Relaxed structures: Pm-3m ZrIr3(111) on P63/mmc MoS2(0001)

1 cell of ZrIr3(111) on 3 of MoS2(0001), with [1-10] along [1-100]; the film is strained by −1.4% and −1.4% in the plane and +0.8% along its normal. The learned potential PET-MAD placed the film on the substrate, for up to three pairs of terminations. DFT then relaxed up to 6 Å on each side of the interface, with the rest of the substrate held and the rest of the film rigid, and the same atoms of each slab alone.

The interface (18 Ir, 12 Mo, 24 S and 6 Zr atoms), relaxed in r2SCAN+rVV10:
60
Lattice="0 5.4989 0 -4.7622 -2.7494 0 0 0 50.4" pbc="T T F"
S -3.176 -1.832 7.635
S -1.589 0.918 7.635
S -0.001 3.667 7.635
Mo -1.59 -0.916 9.191
Mo -3.177 1.833 9.191
Mo -0.002 1.833 9.191
S -3.177 -1.831 10.746
S -1.589 0.918 10.746
S -0.002 3.668 10.746
S -1.587 -0.916 13.796
S -3.175 1.833 13.796
S 0 1.833 13.796
Mo -3.175 -1.833 15.352
Mo -1.587 0.916 15.352
Mo 0 3.666 15.352
S -1.587 -0.916 16.907
S -3.175 1.833 16.907
S 0 1.833 16.907
S -3.175 -1.833 19.997
S -1.587 0.916 19.997
S 0 3.666 19.997
Mo -1.587 -0.916 21.553
Mo -3.175 1.833 21.553
Mo 0 1.833 21.553
S -3.175 -1.833 23.109
S -1.587 0.916 23.109
S 0 3.666 23.109
S -4.755 -0.874 26.123
S -3.198 1.81 26.125
S -1.539 4.566 26.125
Mo -1.576 0.918 27.645
Mo -3.166 3.667 27.629
Mo -4.75 0.916 27.751
S -4.739 -1.044 29.256
S -1.695 -0.864 29.256
S -3.061 1.91 29.255
Zr -0.004 3.674 31.364
Ir -2.336 -0.454 31.46
Ir -0.023 0.965 31.455
Ir -2.411 2.255 31.455
Zr -3.181 -1.828 33.727
Ir -3.202 0.902 33.67
Ir -0.806 2.324 33.668
Ir -0.772 5.037 33.67
Ir -3.98 -0.456 35.985
Zr -1.596 0.918 35.983
Ir -3.975 2.291 35.981
Ir -1.595 3.67 35.984
Ir -2.392 -0.461 38.274
Ir -0.01 0.913 38.274
Ir -2.392 2.289 38.274
Zr -0.011 3.663 38.274
Zr -3.189 -1.834 40.577
Ir -0.805 -0.46 40.562
Ir -3.179 0.914 40.562
Ir -0.807 2.284 40.562
Ir -3.981 -0.465 42.792
Zr -1.594 0.907 42.805
Ir -3.974 2.287 42.793
Ir -1.601 3.656 42.794

The strained slab of Pm-3m ZrIr3(111) alone (18 Ir and 6 Zr atoms), relaxed in r2SCAN+rVV10:
24
Lattice="0 5.4989 0 -4.7622 -2.7494 0 0 0 25.6" pbc="T T F"
Zr -0.001 3.675 7.032
Ir -4.734 -1.821 7.145
Ir -2.382 -0.449 7.147
Ir -2.393 2.326 7.144
Ir -3.194 0.93 9.344
Ir -0.782 2.32 9.344
Ir -0.781 5.036 9.344
Zr -3.172 -1.819 9.38
Ir -3.971 -0.447 11.646
Ir -3.971 2.297 11.646
Ir -1.585 3.674 11.646
Zr -1.589 0.924 11.651
Ir -2.384 -0.453 13.938
Ir -0.003 0.921 13.938
Ir -2.384 2.297 13.938
Zr -0.003 3.671 13.938
Zr -3.181 -1.826 16.241
Ir -0.797 -0.452 16.226
Ir -3.171 0.922 16.225
Ir -0.799 2.293 16.226
Ir -3.973 -0.457 18.456
Zr -1.587 0.915 18.469
Ir -3.966 2.295 18.457
Ir -1.594 3.665 18.458
